Relaxed point defects in Y3DyS6 (P21/m)

Each is one defect in a periodic cell, named by the atoms that it adds and removes. Nearby atoms may have rearranged, and its site needn't be the most stable one. Unless it was free, the lattice is the bulk crystal's, which may come from another functional.

One S vacancy (Dy6S35Y18, charge +2), relaxed in r2SCAN+rVV10:
59
Lattice="-0.0021 0 10.4331 10.6075 0 -0.0021 0 11.5752 0" pbc="T T T"
Y 2.043 6.749 0.023
S 6.611 2.874 0.584
S 6.585 6.749 0.581
S 6.612 10.622 0.583
S 10.211 2.815 1.32
S 10.128 6.751 1.32
S 10.212 10.689 1.32
Y 5.198 4.813 1.942
Y 5.197 8.687 1.941
S 2.401 4.759 1.977
S 2.403 8.734 1.981
Y 5.417 0.961 2.061
S 7.747 0.963 3.229
S 7.715 4.789 3.157
Dy 10.524 4.805 3.236
S 7.716 8.715 3.155
Dy 10.523 8.696 3.235
Dy 10.378 0.961 3.343
S 4.74 2.841 3.888
S 4.796 6.748 3.885
S 4.739 10.657 3.888
S 1.316 2.803 4.569
S 1.289 6.751 4.584
S 1.318 10.698 4.571
Y 7.341 6.75 5.136
Y 7.319 2.917 5.218
Y 7.318 10.582 5.219
Y 3.274 4.836 5.285
Y 3.273 8.663 5.282
Y 3.298 0.961 5.453
S 9.289 0.961 5.833
S 9.363 4.816 5.75
S 9.364 8.683 5.75
S 5.783 4.801 6.543
S 5.785 8.698 6.541
S 5.783 0.963 6.646
Dy 0.075 2.894 7.105
Dy 0.105 6.752 7.094
Dy 0.074 10.608 7.107
S 2.885 6.749 7.267
S 2.859 2.907 7.359
S 2.861 10.589 7.359
S 8.183 2.926 8.352
S 8.207 6.755 8.366
S 8.183 10.582 8.352
Y 5.407 2.898 8.543
Y 5.45 6.749 8.47
Y 5.41 10.598 8.541
S 0.482 0.961 9.038
S 0.452 4.856 9.048
S 0.451 8.641 9.049
S 4.069 4.852 9.843
S 4.067 8.65 9.843
S 3.829 0.963 10.267
Y 8.616 0.963 10.31
Y 1.989 3.031 10.252
Y 1.99 10.467 10.254
Y 8.58 4.83 10.385
Y 8.579 8.668 10.386

One Dy vacancy (Dy5S36Y18, charge -3), relaxed in r2SCAN+rVV10:
59
Lattice="-0.0021 0 10.4331 10.6075 0 -0.0021 0 11.5752 0" pbc="T T T"
Y 2.027 6.751 0.003
Y 8.65 0.962 0.145
Y 2.019 2.866 0.082
Y 2.02 10.635 0.081
S 6.559 2.908 0.584
S 6.58 6.751 0.57
S 6.558 10.594 0.585
S 10.121 2.952 1.293
S 10.13 6.752 1.327
S 10.123 10.556 1.296
Y 5.18 0.966 1.949
S 2.415 4.841 2.027
Y 5.194 4.823 1.954
S 2.415 8.651 2.027
Y 5.194 8.684 1.955
S 2.475 0.959 2.067
S 7.625 0.966 3.159
S 7.706 4.838 3.179
S 7.705 8.669 3.179
Dy 10.505 4.728 3.265
Dy 10.505 8.775 3.265
S 4.802 2.921 3.899
S 4.804 6.752 3.903
S 4.804 10.582 3.899
S 1.288 2.949 4.648
S 1.245 6.754 4.618
S 1.285 10.557 4.647
Y 3.154 0.965 5.141
Y 7.383 2.828 5.119
Y 7.383 10.679 5.118
Y 7.35 6.752 5.186
Y 3.228 4.794 5.269
Y 3.231 8.714 5.268
S 9.351 0.964 5.825
S 9.335 4.812 5.798
S 9.333 8.69 5.799
S 5.771 0.966 6.507
S 5.807 4.814 6.538
S 5.809 8.693 6.539
Dy 0.109 2.858 7.119
Dy 0.115 6.752 7.135
Dy 0.11 10.647 7.116
S 2.908 2.863 7.275
S 2.896 6.754 7.265
S 2.908 10.64 7.275
S 8.212 2.883 8.423
S 8.205 6.758 8.368
S 8.212 10.628 8.427
Y 5.434 2.878 8.475
Y 5.426 6.752 8.472
Y 5.434 10.627 8.476
S 0.502 0.962 9.13
S 0.513 4.829 9.056
S 0.514 8.673 9.057
S 4.063 0.967 9.831
S 4.047 4.824 9.847
S 4.048 8.685 9.847
Y 8.614 4.797 10.392
Y 8.616 8.708 10.397

One Dy vacancy (Dy5S36Y18, charge -2, atomic moments summing to 0.7 μB), relaxed in r2SCAN+rVV10:
59
Lattice="-0.0021 0 10.4331 10.6075 0 -0.0021 0 11.5752 0" pbc="T T T"
Y 2.039 6.751 0.013
Y 8.678 0.963 0.137
Y 2.022 2.871 0.076
Y 2.024 10.631 0.077
S 6.591 2.896 0.593
S 6.585 6.752 0.568
S 6.593 10.61 0.592
S 10.128 2.951 1.281
S 10.13 6.753 1.321
S 10.13 10.555 1.284
Y 5.183 0.965 1.949
Y 5.199 8.681 1.948
S 2.416 4.832 2.032
Y 5.197 4.828 1.951
S 2.418 8.661 2.031
S 2.49 0.959 2.06
S 7.714 0.965 3.217
S 7.702 4.841 3.178
S 7.703 8.666 3.176
Dy 10.5 4.727 3.259
Dy 10.501 8.769 3.26
S 4.797 2.907 3.885
S 4.799 6.754 3.9
S 4.801 10.596 3.886
S 1.236 6.749 4.614
S 1.253 10.581 4.649
S 1.257 2.921 4.651
Y 7.338 2.881 5.136
Y 7.338 10.622 5.132
Y 3.154 0.966 5.154
Y 7.34 6.752 5.184
Y 3.219 4.796 5.265
Y 3.221 8.712 5.262
S 9.33 4.808 5.799
S 9.329 8.694 5.799
S 9.263 0.962 5.877
S 5.763 0.966 6.498
S 5.79 4.819 6.541
S 5.789 8.689 6.542
Dy 0.147 2.906 7.135
Dy 0.112 6.753 7.131
Dy 0.15 10.597 7.133
S 2.911 2.874 7.277
S 2.89 6.756 7.265
S 2.912 10.637 7.273
S 8.215 2.844 8.4
S 8.2 6.758 8.36
S 8.215 10.672 8.4
Y 5.429 2.873 8.479
Y 5.418 6.752 8.48
Y 5.43 10.633 8.478
S 0.505 0.961 9.093
S 0.517 4.837 9.059
S 0.519 8.666 9.06
S 4.067 0.967 9.831
S 4.053 4.815 9.849
S 4.055 8.695 9.846
Y 8.623 4.805 10.384
Y 8.628 8.699 10.385

One Y vacancy (Dy6S36Y17, charge -3), relaxed in r2SCAN+rVV10:
59
Lattice="-0.0021 0 10.4331 10.6075 0 -0.0021 0 11.5752 0" pbc="T T T"
Y 1.994 2.87 0.068
Y 2.027 6.754 0.063
Y 1.996 10.638 0.068
S 6.572 2.966 0.598
S 6.603 6.753 0.563
S 6.57 10.54 0.597
S 10.118 2.956 1.346
S 10.082 6.758 1.293
S 10.119 10.556 1.346
Y 5.331 0.967 1.903
Y 5.218 4.826 1.933
Y 5.218 8.682 1.933
S 2.427 0.963 2.056
S 2.433 4.83 2.07
S 2.433 8.668 2.069
Dy 10.414 0.965 3.145
Dy 10.481 4.818 3.23
Dy 10.481 8.691 3.231
S 7.668 0.969 3.324
S 7.691 4.834 3.257
S 7.692 8.673 3.256
S 4.821 2.892 3.893
S 4.825 6.754 3.897
S 4.822 10.614 3.891
S 1.23 2.878 4.63
S 1.274 6.757 4.605
S 1.232 10.634 4.63
Y 3.25 0.966 5.213
Y 3.251 4.814 5.211
Y 7.359 6.754 5.235
Y 3.251 8.695 5.21
Y 7.365 2.907 5.302
Y 7.366 10.602 5.299
S 9.393 0.965 5.792
S 9.407 4.847 5.775
S 9.405 8.66 5.775
S 5.739 4.849 6.543
S 5.74 8.661 6.543
S 5.755 0.967 6.56
Dy 0.133 6.754 7.134
Dy 0.109 2.863 7.194
S 2.919 2.913 7.222
S 2.882 6.753 7.232
Dy 0.108 10.644 7.194
S 2.919 10.595 7.222
S 8.128 2.999 8.197
S 8.13 10.518 8.199
S 8.199 6.759 8.339
Y 5.456 2.879 8.524
Y 5.402 6.753 8.49
Y 5.456 10.626 8.524
S 0.558 0.965 9.081
S 0.509 4.823 9.093
S 0.512 8.681 9.093
S 4.002 4.84 9.846
S 4.002 8.67 9.846
S 4.058 0.969 9.864
Y 8.576 4.717 10.298
Y 8.577 8.793 10.298

One interstitial S atom (Dy6S37Y18, charge -1, atomic moments summing to 0.7 μB), loosely relaxed in r2SCAN+rVV10:
61
Lattice="-0.0021 0 10.4331 10.6075 0 -0.0021 0 11.5752 0" pbc="T T T"
Y 2.039 6.764 0.078
Y 2.038 10.592 0.075
S 6.622 6.786 0.549
S 6.618 10.576 0.549
S 6.745 2.891 0.554
S 3.948 2.899 1.297
S 10.101 2.891 1.31
S 10.073 6.769 1.292
S 10.072 10.59 1.292
Y 5.215 8.682 1.938
Y 5.292 0.904 1.998
Y 5.306 4.885 1.993
S 2.315 0.728 2.102
S 2.315 5.035 2.102
S 2.418 8.672 2.083
Dy 10.49 0.94 3.249
S 7.735 0.969 3.231
S 7.737 4.817 3.232
Dy 10.488 4.839 3.248
S 7.705 8.682 3.211
Dy 10.467 8.675 3.251
S 4.838 6.769 3.905
S 4.838 10.589 3.907
S 4.878 2.892 4.074
S 1.279 2.891 4.586
S 1.227 6.769 4.624
S 1.227 10.585 4.627
Y 3.272 0.947 5.24
Y 3.272 4.837 5.235
Y 7.361 6.747 5.222
Y 3.237 8.678 5.183
Y 7.36 10.609 5.221
Y 7.36 2.89 5.292
S 9.385 0.947 5.793
S 9.384 4.827 5.794
S 9.354 8.675 5.788
S 5.787 8.681 6.503
S 5.784 0.957 6.589
S 5.783 4.829 6.588
Dy 0.119 2.889 7.103
Dy 0.14 6.769 7.138
Dy 0.138 10.586 7.139
S 2.903 6.79 7.181
S 2.902 10.571 7.185
S 2.86 2.893 7.285
S 8.179 2.894 8.286
S 8.201 6.761 8.311
S 8.201 10.601 8.314
Y 5.415 6.797 8.458
Y 5.412 10.564 8.459
Y 5.344 2.891 8.571
S 0.475 0.925 9.051
S 0.477 4.85 9.052
S 0.506 8.674 9.086
S 4.031 0.789 9.787
S 4.03 5.005 9.783
S 4.025 8.682 9.862
Y 8.59 0.957 10.31
Y 8.592 4.825 10.306
Y 8.582 8.68 10.324
Y 1.869 2.888 10.353

S in place of one Dy atom (Dy5S37Y18, charge +1), loosely relaxed in r2SCAN+rVV10:
60
Lattice="-0.0021 0 10.4331 10.6075 0 -0.0021 0 11.5752 0" pbc="T T T"
Y 8.593 0.965 0.117
Y 2.017 6.751 0.074
S 6.538 2.893 0.587
S 6.564 6.751 0.558
S 6.538 10.611 0.586
S 10.123 2.942 1.322
S 10.12 10.566 1.322
S 10.12 6.753 1.355
S 2.254 0.962 1.93
Y 5.199 4.813 1.923
Y 5.201 8.693 1.921
Y 5.3 0.967 2.042
S 2.415 4.783 2.082
S 2.415 8.716 2.085
S 7.682 0.966 3.144
S 7.713 4.839 3.158
Dy 10.486 4.79 3.222
S 7.71 8.669 3.161
Dy 10.482 8.713 3.22
S 0.607 0.964 3.267
S 4.77 2.887 3.906
S 4.866 6.752 3.876
S 4.769 10.618 3.904
S 1.268 2.547 4.586
S 1.281 6.754 4.602
S 1.264 10.956 4.587
Y 7.357 2.864 5.091
Y 7.356 10.641 5.093
Y 3.349 4.896 5.242
Y 7.387 6.753 5.183
Y 3.35 8.611 5.231
Y 3.395 0.963 5.442
S 9.252 0.965 5.844
S 9.413 4.779 5.756
S 9.414 8.724 5.757
S 5.826 4.806 6.537
S 5.826 8.701 6.536
S 5.823 0.967 6.645
Dy 0.143 6.75 7.12
Dy 10.568 2.834 7.197
S 2.784 2.99 7.182
S 2.929 6.755 7.237
S 2.786 10.516 7.184
Dy 10.569 10.67 7.197
S 8.208 6.756 8.338
S 8.159 2.911 8.449
Y 5.398 2.912 8.513
Y 5.428 6.752 8.467
Y 5.394 10.593 8.512
S 8.158 10.604 8.451
S 0.46 0.963 9.117
S 0.47 4.859 9.078
S 0.47 8.642 9.077
S 4.007 4.841 9.842
S 4.006 8.666 9.844
S 3.908 0.967 9.978
Y 1.937 2.975 10.408
Y 8.571 4.829 10.391
Y 8.573 8.674 10.384
Y 1.936 10.527 10.409

S in place of one Dy atom (Dy5S37Y18, charge -1), loosely relaxed in r2SCAN+rVV10:
60
Lattice="-0.0021 0 10.4331 10.6075 0 -0.0021 0 11.5752 0" pbc="T T T"
Y 2.017 2.893 0.113
Y 2.038 6.764 0.072
Y 2.043 10.646 0.126
S 6.604 2.884 0.544
S 6.593 6.755 0.559
S 6.585 10.63 0.577
S 10.104 2.95 1.258
S 10.121 6.768 1.331
S 10.1 10.607 1.283
Y 5.135 0.962 1.872
Y 5.235 4.824 1.939
Y 5.204 8.691 1.936
S 2.48 0.974 2.08
S 2.44 4.84 2.069
S 2.416 8.698 2.083
S 7.736 1.105 3.215
S 7.711 4.84 3.211
S 7.693 8.658 3.166
Dy 10.501 4.741 3.25
Dy 10.454 8.799 3.287
S 9.693 0.223 3.77
S 4.874 2.884 3.863
S 4.826 6.755 3.88
S 4.824 10.617 3.863
S 1.274 2.932 4.636
S 1.232 6.785 4.602
S 1.234 10.671 4.689
Y 3.204 0.999 5.144
Y 7.355 10.596 5.12
Y 3.234 4.821 5.205
Y 7.361 6.758 5.195
Y 3.257 8.691 5.213
Y 7.351 2.961 5.254
S 9.323 0.948 5.803
S 9.375 4.835 5.8
S 9.348 8.698 5.816
S 5.789 0.969 6.505
S 5.784 4.844 6.542
S 5.805 8.692 6.527
Dy 0.227 2.947 7.126
Dy 0.141 6.772 7.134
S 2.95 2.9 7.237
S 2.911 6.764 7.222
Dy 0.18 10.578 7.205
S 2.937 10.611 7.212
S 8.245 2.835 8.28
S 8.21 6.758 8.349
S 8.237 10.631 8.389
Y 5.418 2.885 8.467
Y 5.41 6.761 8.478
Y 5.434 10.628 8.462
S 0.54 0.975 9.069
S 0.548 4.855 9.06
S 0.531 8.679 9.113
S 4.031 0.965 9.797
S 4.046 4.825 9.855
S 4.036 8.7 9.852
Y 8.644 4.817 10.338
Y 8.668 0.989 10.409
Y 8.599 8.692 10.38

S in place of one Dy atom (Dy5S37Y18, charge -3), relaxed in r2SCAN+rVV10:
60
Lattice="-0.0021 0 10.4331 10.6075 0 -0.0021 0 11.5752 0" pbc="T T T"
Y 8.656 0.971 0.165
S 6.559 2.916 0.594
S 6.544 6.741 0.588
S 6.547 10.588 0.602
S 10.151 2.98 1.242
S 10.122 10.518 1.205
S 10.111 6.76 1.329
S 2.539 1.031 1.655
S 2.377 4.833 1.938
S 2.363 8.723 1.938
Y 5.259 0.966 1.991
Y 5.135 4.8 1.954
Y 5.139 8.693 1.959
S 7.668 0.968 3.142
S 7.671 4.823 3.143
S 7.671 8.68 3.132
S 1.359 0.728 3.237
Dy 10.492 4.752 3.246
Dy 10.49 8.775 3.236
S 4.72 2.883 3.906
S 4.761 6.749 3.893
S 4.701 10.608 3.906
S 1.263 6.755 4.576
S 1.293 3.165 4.812
S 1.281 10.212 4.979
Y 7.355 2.835 5.096
Y 7.305 6.75 5.141
Y 7.346 10.665 5.089
Y 3.079 0.924 5.348
Y 3.243 4.825 5.345
Y 3.274 8.633 5.399
S 9.351 0.956 5.803
S 9.252 4.84 5.771
S 9.227 8.668 5.77
S 5.765 0.963 6.512
S 5.799 4.808 6.537
S 5.812 8.695 6.552
Dy 0.021 2.905 7.127
Dy 0.089 6.77 7.054
Dy 10.594 10.609 7.199
S 2.868 6.731 7.337
S 2.877 2.867 7.395
S 2.901 10.639 7.438
S 8.187 2.893 8.436
S 8.186 6.753 8.375
S 8.165 10.621 8.447
Y 5.454 2.883 8.481
Y 5.455 6.748 8.478
Y 5.444 10.628 8.493
S 0.45 4.895 9.015
S 0.454 8.628 9.03
S 0.446 0.98 9.073
S 4.076 4.842 9.828
S 4.075 8.66 9.84
S 4.111 0.979 9.859
Y 2.01 2.964 10.252
Y 2.033 10.576 10.285
Y 8.583 4.814 10.416
Y 2.02 6.76 10.406
Y 8.565 8.683 10.404

S in place of one Dy atom (Dy5S37Y18, charge +2, atomic moments summing to 0.7 μB), loosely relaxed in r2SCAN+rVV10:
60
Lattice="-0.0021 0 10.4331 10.6075 0 -0.0021 0 11.5752 0" pbc="T T T"
Y 8.627 0.965 0.093
Y 2.027 6.749 0.076
S 6.582 2.879 0.607
S 6.573 6.753 0.559
S 6.58 10.627 0.606
S 10.128 2.941 1.305
S 10.119 6.753 1.343
S 10.125 10.565 1.305
S 2.28 0.962 1.903
Y 5.203 4.822 1.924
Y 5.205 8.685 1.922
Y 5.322 0.966 2.048
S 2.415 4.781 2.079
S 2.414 8.718 2.078
S 0.623 0.963 3.214
S 7.782 0.965 3.227
S 7.709 4.842 3.161
Dy 10.482 4.79 3.214
S 7.707 8.666 3.162
Dy 10.479 8.71 3.213
S 4.758 2.88 3.896
S 4.859 6.752 3.88
S 4.755 10.627 3.896
S 1.224 2.536 4.567
S 1.275 6.752 4.598
S 1.216 10.964 4.562
Y 7.308 2.918 5.122
Y 7.307 10.586 5.119
Y 3.343 4.904 5.249
Y 7.377 6.752 5.182
Y 3.346 8.603 5.24
Y 3.372 0.964 5.446
S 9.407 4.777 5.757
S 9.409 8.727 5.757
S 9.142 0.964 5.907
S 5.811 8.696 6.549
S 5.796 0.966 6.639
S 5.811 4.812 6.55
Dy 0.141 6.75 7.115
Dy 10.603 2.881 7.204
S 2.781 2.992 7.186
S 2.922 6.757 7.246
S 2.784 10.517 7.187
Dy -0.002 10.625 7.208
S 8.207 6.756 8.332
S 8.16 2.876 8.422
S 8.16 10.637 8.422
Y 5.391 2.902 8.523
Y 5.427 6.754 8.479
Y 5.39 10.602 8.523
S 0.47 0.965 9.078
S 0.471 4.861 9.073
S 0.473 8.639 9.071
S 4.021 4.831 9.844
S 4.019 8.676 9.844
S 3.925 0.968 9.997
Y 1.946 2.985 10.404
Y 8.581 4.839 10.381
Y 8.585 8.663 10.375
Y 1.944 10.518 10.402

S in place of one Dy atom (Dy5S37Y18, charge -2, atomic moments summing to 0.7 μB), loosely relaxed in r2SCAN+rVV10:
60
Lattice="-0.0021 0 10.4331 10.6075 0 -0.0021 0 11.5752 0" pbc="T T T"
Y 8.653 0.96 0.157
S 6.555 2.906 0.6
S 6.55 6.746 0.581
S 6.556 10.59 0.599
S 10.138 2.974 1.238
S 10.14 10.524 1.239
S 10.113 6.749 1.32
S 2.496 0.964 1.71
S 2.375 4.801 1.945
Y 5.149 4.807 1.948
S 2.375 8.694 1.947
Y 5.152 8.692 1.946
Y 5.275 0.96 2.014
S 7.677 0.962 3.146
S 7.672 4.824 3.147
S 7.673 8.677 3.143
Dy 10.482 4.754 3.228
Dy 10.481 8.736 3.227
S 1.302 0.94 3.328
S 4.721 2.883 3.907
S 4.768 6.749 3.893
S 4.717 10.612 3.908
S 1.265 6.749 4.581
S 1.304 3.157 4.814
S 1.298 10.336 4.819
Y 7.351 2.835 5.096
Y 7.311 6.748 5.148
Y 7.352 10.661 5.095
Y 3.266 4.844 5.347
Y 3.268 8.652 5.346
Y 3.137 0.962 5.405
S 9.36 0.958 5.792
S 9.269 4.824 5.764
S 9.269 8.669 5.764
S 5.771 0.962 6.536
S 5.803 4.8 6.542
S 5.803 8.698 6.543
Dy 0.003 2.882 7.147
Dy 0.084 6.748 7.063
Dy 0.002 10.613 7.153
S 2.872 6.75 7.317
S 2.866 2.876 7.408
S 2.869 10.621 7.407
S 8.177 2.885 8.432
S 8.186 6.752 8.362
S 8.176 10.619 8.434
Y 5.443 2.879 8.5
Y 5.448 6.747 8.474
Y 5.443 10.618 8.5
S 0.452 4.875 9.018
S 0.451 8.622 9.02
S 0.445 0.959 9.076
S 4.066 4.841 9.832
S 4.068 8.658 9.833
S 4.067 0.962 9.9
Y 1.993 2.957 10.276
Y 1.999 10.537 10.279
Y 8.576 4.813 10.399
Y 2.024 6.748 10.41
Y 8.576 8.684 10.397

S in place of one Y atom (Dy6S37Y17, charge +1), relaxed in r2SCAN+rVV10:
60
Lattice="-0.0021 0 10.4331 10.6075 0 -0.0021 0 11.5752 0" pbc="T T T"
Y 8.599 0.966 0.035
Y 2.014 6.754 0.021
Y 1.999 2.868 0.14
Y 1.999 10.639 0.138
S 6.532 6.755 0.507
S 6.612 2.898 0.632
S 6.611 10.611 0.629
S 10.115 2.901 1.348
S 10.127 6.757 1.26
S 10.116 10.61 1.346
Y 5.196 4.831 1.901
Y 5.197 8.686 1.904
S 2.366 0.961 2.032
Y 5.155 0.969 2.039
S 2.411 8.652 2.048
S 2.412 4.85 2.051
S 7.74 0.97 3.123
S 7.723 4.894 3.108
S 7.724 8.619 3.106
Dy 10.471 4.835 3.278
Dy 10.47 8.676 3.277
Dy 10.583 0.966 3.355
S 4.814 2.946 3.844
S 4.813 10.562 3.845
S 4.81 6.756 3.852
S 1.227 6.758 4.602
S 1.206 2.974 4.687
S 1.208 10.537 4.689
Y 7.294 2.978 5.01
Y 7.294 10.531 5.01
Y 3.255 4.82 5.091
Y 3.255 8.691 5.095
Y 7.31 6.753 5.185
S 9.207 0.963 5.798
S 9.274 4.841 5.793
S 9.272 8.664 5.793
S 3.603 0.97 6.12
S 5.759 4.796 6.529
S 5.76 8.715 6.529
S 5.73 0.97 6.566
Dy 10.592 2.874 7.121
Dy 0.097 6.754 7.123
Dy 10.596 10.633 7.12
S 3.06 2.678 7.212
S 2.88 6.753 7.175
S 3.062 10.83 7.215
S 8.188 2.86 8.397
Y 5.379 6.754 8.42
S 8.198 6.757 8.366
S 8.186 10.656 8.392
Y 5.508 2.938 8.613
Y 5.507 10.569 8.612
S 0.544 4.766 9.025
S 0.542 8.736 9.025
S 0.52 0.964 9.058
S 3.984 4.787 9.777
S 3.983 8.722 9.776
S 4.085 0.971 9.887
Y 8.587 4.832 10.381
Y 8.588 8.678 10.378

S in place of one Y atom (Dy6S37Y17, charge -1), relaxed in r2SCAN+rVV10:
60
Lattice="-0.0021 0 10.4331 10.6075 0 -0.0021 0 11.5752 0" pbc="T T T"
Y 2.041 2.855 0.032
Y 2.041 10.631 0.03
Y 8.589 0.956 0.063
S 6.543 6.744 0.529
S 6.602 2.876 0.595
S 6.602 10.607 0.594
S 10.141 6.743 1.277
S 10.143 2.898 1.356
S 10.145 10.592 1.359
Y 5.198 4.798 1.898
Y 5.196 8.692 1.899
S 2.372 0.952 1.98
S 2.421 4.843 1.998
S 2.422 8.635 1.993
Y 5.15 0.956 2.077
S 7.764 0.956 3.121
S 7.73 4.861 3.123
S 7.731 8.63 3.122
Dy 0.016 0.958 3.329
Dy 10.474 4.832 3.27
Dy 10.474 8.649 3.268
S 4.822 2.955 3.836
S 4.82 10.53 3.837
S 4.808 6.744 3.856
S 1.257 3.013 4.64
S 1.253 6.744 4.604
S 1.253 10.474 4.639
Y 7.294 2.878 5.1
Y 3.28 4.793 5.12
Y 3.279 8.694 5.125
Y 7.292 10.604 5.096
Y 7.33 6.741 5.163
S 9.321 0.953 5.77
S 9.297 4.81 5.796
S 9.296 8.671 5.796
S 2.452 0.95 6.365
S 5.771 4.783 6.523
S 5.769 8.703 6.523
S 5.895 0.957 6.576
Dy 0.098 2.822 7.13
Dy 0.091 6.743 7.126
Dy 0.093 10.661 7.129
S 2.892 6.741 7.19
S 2.884 2.727 7.46
S 2.886 10.753 7.462
S 8.27 2.888 8.433
Y 5.405 6.741 8.436
S 8.191 6.747 8.371
S 8.27 10.604 8.433
Y 5.557 2.832 8.494
Y 5.557 10.654 8.493
S 0.506 4.808 9.058
S 0.505 8.674 9.058
S 0.451 0.953 9.154
S 4.039 4.761 9.749
S 4.039 8.725 9.745
S 4.125 0.958 9.92
Y 8.59 4.812 10.401
Y 2.04 6.741 10.415
Y 8.592 8.674 10.403

S in place of one Y atom (Dy6S37Y17, charge -3), loosely relaxed in r2SCAN+rVV10:
60
Lattice="-0.0021 0 10.4331 10.6075 0 -0.0021 0 11.5752 0" pbc="T T T"
Y 2.007 2.865 0.091
Y 2.05 6.738 0.052
Y 8.563 8.712 0.059
Y 1.998 10.623 0.109
S 6.598 2.938 0.615
S 6.585 6.708 0.59
S 6.506 10.4 0.703
S 10.113 6.749 1.332
S 10.136 2.949 1.362
S 10.122 10.555 1.389
Y 5.338 0.924 1.911
Y 5.214 4.788 1.939
Y 5.15 8.594 1.969
S 2.436 0.965 2.101
S 2.44 4.84 2.08
S 2.408 8.647 2.089
Dy 10.419 0.974 3.173
Dy 10.496 4.817 3.246
S 7.718 8.615 3.242
S 7.68 0.965 3.316
S 7.701 4.826 3.257
Dy 10.485 8.694 3.284
S 4.829 2.878 3.888
S 4.825 6.712 3.937
S 4.818 10.574 3.888
S 1.28 6.767 4.642
S 1.262 10.629 4.636
S 1.237 2.882 4.651
Y 3.263 0.967 5.189
Y 3.254 4.804 5.234
Y 3.271 8.68 5.24
Y 7.342 10.605 5.231
Y 7.364 2.92 5.291
Y 7.357 6.743 5.252
S 9.389 0.965 5.842
S 9.423 4.89 5.767
S 9.387 8.715 5.835
S 5.754 0.94 6.489
S 5.735 4.839 6.55
S 5.759 8.659 6.564
Dy 0.142 2.889 7.205
S 2.945 2.885 7.231
Dy 0.129 6.781 7.176
S 2.953 10.592 7.233
Dy 0.231 10.658 7.182
S 2.88 6.745 7.267
S 8.155 3.318 8.151
S 8.145 10.412 8.205
S 8.214 6.836 8.399
Y 5.526 2.79 8.535
Y 5.41 6.736 8.508
Y 5.47 10.663 8.573
S 7.787 0.638 9.115
S 0.586 0.962 9.076
S 0.524 4.836 9.115
S 0.495 8.705 9.135
S 4.025 4.792 9.847
S 4.032 0.951 9.895
S 3.993 8.649 9.859
Y 8.587 4.753 10.352

S in place of one Y atom (Dy6S37Y17, charge -2, atomic moments summing to 0.7 μB), relaxed in r2SCAN+rVV10:
60
Lattice="-0.0021 0 10.4331 10.6075 0 -0.0021 0 11.5752 0" pbc="T T T"
Y 1.997 2.872 0.105
Y 2.033 6.738 0.056
Y 8.577 8.691 0.074
Y 1.989 10.616 0.121
S 6.585 2.96 0.591
S 6.579 6.714 0.594
S 6.533 10.412 0.65
S 10.108 6.74 1.338
S 10.129 2.956 1.366
S 10.12 10.542 1.391
Y 5.334 0.931 1.9
Y 5.204 4.8 1.944
Y 5.16 8.613 1.961
S 2.44 0.959 2.101
S 2.437 4.845 2.09
S 2.414 8.633 2.096
Dy 10.428 0.971 3.161
S 7.722 8.622 3.238
S 7.681 0.964 3.286
S 7.709 4.832 3.25
Dy 10.496 4.81 3.27
Dy 10.49 8.689 3.303
S 4.838 2.879 3.876
S 4.833 6.724 3.935
S 4.828 10.582 3.874
S 1.253 2.882 4.636
S 1.274 10.624 4.623
S 1.264 6.758 4.655
Y 3.269 0.964 5.172
Y 3.267 4.805 5.233
Y 3.278 8.676 5.236
Y 7.342 10.619 5.211
Y 7.366 2.901 5.257
Y 7.356 6.742 5.252
S 9.405 0.955 5.803
S 9.404 4.858 5.809
S 9.376 8.729 5.868
S 5.762 0.946 6.495
S 5.759 4.83 6.562
S 5.781 8.671 6.573
Dy 0.179 2.865 7.177
S 2.948 2.884 7.22
Dy 0.124 6.77 7.185
S 2.961 10.596 7.219
Dy 0.251 10.662 7.169
S 2.884 6.744 7.261
S 8.17 3.129 8.147
S 8.176 10.56 8.234
S 8.206 6.797 8.412
Y 5.466 2.806 8.521
Y 5.398 6.738 8.508
Y 5.439 10.663 8.548
S 0.583 0.959 9.073
S 0.505 4.814 9.11
S 0.485 8.704 9.13
S 7.748 0.748 9.242
S 4.018 0.952 9.888
S 4.007 4.801 9.851
S 3.988 8.659 9.857
Y 8.585 4.746 10.39

Dy in place of one S atom (Dy7S35Y18, charge +1), loosely relaxed in r2SCAN+rVV10:
60
Lattice="-0.0021 0 10.4331 10.6075 0 -0.0021 0 11.5752 0" pbc="T T T"
Y 2.003 6.756 0.037
Y 1.956 3.062 0.381
Y 1.953 10.45 0.408
S 6.589 2.884 0.573
S 6.56 6.753 0.562
S 6.59 10.624 0.572
S 10.095 6.749 1.334
S 10.061 2.881 1.355
S 10.057 10.627 1.368
Y 5.207 4.839 1.928
Y 5.213 8.671 1.925
Y 5.289 0.97 2.023
S 2.428 0.973 2.161
S 2.398 4.92 2.182
S 2.394 8.582 2.189
S 7.715 0.966 3.197
S 7.679 4.812 3.169
S 7.682 8.684 3.166
Dy 10.429 0.963 3.327
Dy 10.402 4.841 3.298
Dy 10.401 8.658 3.302
S 4.801 2.922 3.856
S 4.813 6.755 3.862
S 4.8 10.582 3.854
S 1.178 2.914 4.635
S 1.175 10.586 4.637
S 1.159 6.744 4.684
Y 3.235 0.961 4.965
Y 3.217 4.884 5.13
Y 3.213 8.599 5.127
Y 7.273 2.9 5.188
Y 7.281 6.752 5.189
Y 7.277 10.606 5.188
S 9.26 4.872 5.808
S 9.253 8.639 5.81
S 9.299 0.968 5.851
S 5.746 4.824 6.543
S 5.747 8.677 6.539
S 5.703 0.966 6.554
S 2.892 3.005 7.106
Dy 10.536 3.03 7.108
S 2.919 10.493 7.079
Dy 10.529 10.482 7.111
Dy 0.098 6.765 7.226
S 2.875 6.753 7.224
Dy 2.273 0.939 8.304
S 8.193 2.872 8.395
S 8.172 6.754 8.386
S 8.19 10.633 8.391
Y 5.472 2.951 8.496
Y 5.36 6.755 8.49
Y 5.477 10.556 8.494
S 0.503 4.799 9.131
S 0.509 8.725 9.134
S 3.974 4.791 9.873
S 3.972 8.721 9.876
S 4.092 0.964 9.974
Y 8.58 0.969 10.405
Y 8.558 4.848 10.392
Y 8.562 8.665 10.392
